Relaxed point defects in MnAl3 (I4/mmm)

Each is one defect in a periodic cell, named by the atoms that it adds and removes. Nearby atoms may have rearranged, and its site needn't be the most stable one. Unless it was free, the lattice is the bulk crystal's, which may come from another functional.

One Al vacancy (Al47Mn16, net moment 0.4 μB), relaxed in r2SCAN:
63
Lattice="7.6538 7.6538 0 -7.6538 0 -7.8531 -15.3075 15.3075 -15.7062" pbc="T T T"
Al -19.129 17.215 -21.609
Al -17.215 19.129 -21.609
Al -19.123 15.308 -19.633
Mn -17.209 17.209 -19.633
Al -15.308 19.123 -19.633
Mn -13.315 20.969 -19.633
Al -15.308 13.399 -17.658
Al -13.399 15.308 -17.658
Al -11.486 17.215 -17.656
Al -9.562 19.14 -17.656
Mn -15.308 11.481 -15.706
Al -13.417 13.417 -15.669
Mn -11.481 15.308 -15.706
Al -9.544 17.198 -15.743
Al -13.399 7.654 -13.754
Al -11.486 9.562 -13.756
Al -13.4 11.475 -13.756
Al -9.562 11.486 -13.756
Al -11.475 13.4 -13.756
Al -7.654 13.399 -13.754
Al -9.562 15.308 -13.754
Al -7.654 17.216 -13.754
Mn -9.646 9.646 -11.78
Al -11.481 11.481 -11.78
Al -7.654 11.492 -11.78
Mn -9.555 13.406 -11.78
Mn -5.752 13.406 -11.78
Al -7.654 15.308 -11.78
Al -3.838 15.308 -11.78
Mn -5.752 17.209 -11.78
Al -7.654 5.781 -9.941
Al -9.526 7.654 -9.941
Al -5.781 7.654 -9.941
Al -7.654 9.526 -9.941
Al -3.821 9.562 -9.803
Al -5.746 11.486 -9.803
Al -1.908 11.475 -9.803
Al -3.833 13.4 -9.803
Mn -7.654 3.827 -7.853
Al -5.764 5.764 -7.89
Mn -7.654 7.654 -7.907
Mn -3.827 7.654 -7.853
Al -5.764 9.544 -7.89
Mn -3.827 11.481 -7.853
Al -1.89 13.417 -7.89
Al -5.764 1.89 -7.816
Al -1.89 5.764 -7.816
Mn 0 7.654 -7.799
Al -1.89 9.544 -7.816
Al -5.746 3.833 -5.903
Al -3.833 5.746 -5.903
Al 0 5.781 -5.765
Al -1.873 7.654 -5.765
Al 1.873 7.654 -5.765
Al 0 9.526 -5.765
Al -3.827 3.827 -3.927
Mn -1.992 5.661 -3.927
Mn 1.992 9.646 -3.927
Al 0 1.908 -1.952
Al 1.908 3.821 -1.95
Al 3.833 5.746 -1.95
Al 5.745 7.654 -1.952
Mn 3.827 3.827 0
